Relaxed structures: P42/nmc ZrO2(100) on P21/m HfSe3(001)

1 cell of ZrO2(100) on 1 of HfSe3(001), with [010] along [010]; the film is strained by +3.5% and +3.4% in the plane and −2.2% along its normal. The learned potential PET-MAD placed the film on the substrate, for up to three pairs of terminations. DFT then relaxed up to 6 Å on each side of the interface, with the rest of the substrate held and the rest of the film rigid, and the same atoms of each slab alone.

The interface (6 Hf, 22 O, 18 Se and 11 Zr atoms), relaxed in r2SCAN+rVV10:
57
Lattice="3.723 0 0 0 5.3766 0 0 0 60.48" pbc="T T F"
Se 0.925 2.143 7.614
Se 0.932 5.163 7.592
Hf 2.79 0.96 9.214
Se 2.792 3.65 10.203
Se 0.93 0.956 11.184
Hf 0.931 3.645 12.171
Se 2.792 2.452 13.768
Se 2.792 4.816 13.8
Se 0.931 1.014 17.011
Se 0.931 3.378 17.043
Hf 2.792 2.184 18.641
Se 2.792 4.875 19.619
Se 0.931 2.185 20.607
Hf 0.931 4.876 21.586
Se 2.792 0.67 23.216
Se 2.792 3.683 23.184
Se 0.931 2.244 26.426
Se 0.931 4.609 26.458
Hf 2.792 3.415 28.056
Se 2.791 0.72 29.035
Se 0.93 3.396 30.022
Hf 0.929 0.69 31.005
Se 2.788 1.897 32.609
Se 2.792 4.901 32.604
O 0.907 0.743 35.317
O 0.914 3.232 35.323
Zr 2.766 1.84 35.612
Zr 0.909 4.594 36.819
O 2.769 0.399 37.074
O 2.773 3.158 37.111
O 0.912 4.018 38.832
O 0.907 1.349 38.999
Zr 2.767 2.217 38.978
O 2.77 0.636 40.618
O 2.77 3.331 40.618
Zr 0.909 5.047 40.62
O 0.908 1.329 42.378
Zr 2.769 2.294 42.378
O 0.907 4.01 42.379
O 2.77 0.636 44.135
O 2.77 3.331 44.135
Zr 0.909 5.047 44.137
O 0.908 1.329 45.895
Zr 2.769 2.294 45.895
O 0.907 4.01 45.896
O 2.77 0.636 47.652
O 2.77 3.331 47.653
Zr 0.909 5.047 47.654
O 0.903 1.348 49.26
Zr 2.759 2.217 49.283
O 0.92 4.013 49.451
O 2.769 0.323 51.235
O 2.78 3.081 51.177
Zr 0.913 4.515 51.498
Zr 2.763 1.753 52.674
O 0.908 0.656 53.003
O 0.922 3.125 52.966

The strained slab of P42/nmc ZrO2(100) alone (22 O and 11 Zr atoms), relaxed in r2SCAN+rVV10:
33
Lattice="3.723 0 0 0 5.3766 0 0 0 32" pbc="T T F"
O 0.902 0.517 7.15
O 0.9 2.989 7.191
Zr 2.764 1.63 7.472
Zr 0.901 4.388 8.653
O 2.764 0.223 8.929
O 2.762 2.977 8.956
O 0.899 3.871 10.685
Zr 2.767 2.07 10.843
O 0.904 1.207 10.873
O 2.764 0.492 12.478
O 2.764 3.187 12.478
Zr 0.903 4.903 12.48
O 0.902 1.185 14.238
Zr 2.763 2.15 14.238
O 0.901 3.866 14.239
O 2.764 0.492 15.995
O 2.764 3.187 15.995
Zr 0.903 4.903 15.997
O 0.902 1.185 17.755
Zr 2.763 2.15 17.756
O 0.901 3.866 17.756
O 2.764 0.492 19.513
O 2.764 3.187 19.513
Zr 0.903 4.903 19.515
O 0.897 1.204 21.12
Zr 2.753 2.073 21.143
O 0.914 3.869 21.311
O 2.774 2.937 23.038
O 2.763 0.179 23.095
Zr 0.907 4.371 23.358
Zr 2.757 1.609 24.534
O 0.916 2.981 24.826
O 0.902 0.513 24.863
